Computed properties of RaIrPtSe5O (P1)

RaIrPtSe5O was modelled from RaIrPtO6 (P312; itself a constructed crystal) by replacing 83.3% of the O by Se in an ordered pattern.

The geometry is from r2SCAN (VASP, 520 eV cutoff). Values from PBEsol (VASP) follow a separate relaxation.

Computing times, on virtual CPUs of a shared Intel Xeon server
Method | k-points | One run
r2SCAN (VASP) | 7×7×6 | 3.8 min on 16 CPUs
PBEsol (VASP) | 7×7×6 | 3.5 min on 8 CPUs
mBEEF (VASP) | 7×7×6 | 5.1 min on 8 CPUs
One run is the wall time to compute the 9-atom cell from scratch, at fixed geometry with those k-points, plus any analysis of its bands, orbitals and charges, which differs between methods.

The cell's proportions changed by 34% as it relaxed. The density of states is a broadened average over interpolated bands, and can be 20% or more from the value at the Fermi level itself.

The crystal is triclinic (P1). Its primitive cell in extended XYZ format, in Å:
9
Lattice="5.8776 0.4563 -0.2758 -2.5442 5.2921 -0.2809 -0.2844 -0.5033 7.2541" pbc="T T T"
Se 2.255 0.218 5.122
Se -0.943 2.025 5.097
Se 3.839 3.711 1.958
Se 1.302 5.202 1.951
Se 1.006 1.691 1.974
O 1.867 3.205 4.402
Ir 3.004 1.844 3.429
Pt 0.116 3.519 3.415
Ra 2.799 4.81 6.138

Property | Method and value
Formation energy (eV/atom) | r2SCAN gives −0.704, PBEsol gives −0.603
Volume per atom (Å³) | r2SCAN gives 25.83, PBEsol gives 24.75
Density of states within 0.4 eV of E_F (states/eV per atom) | r2SCAN gives 0.61, PBEsol gives 0.61

It has no band gap in r2SCAN, and the states at the Fermi level are mainly Se p and Ir d. The hybrid HSE06 in the program VASP has no result, as it failed a test of convergence.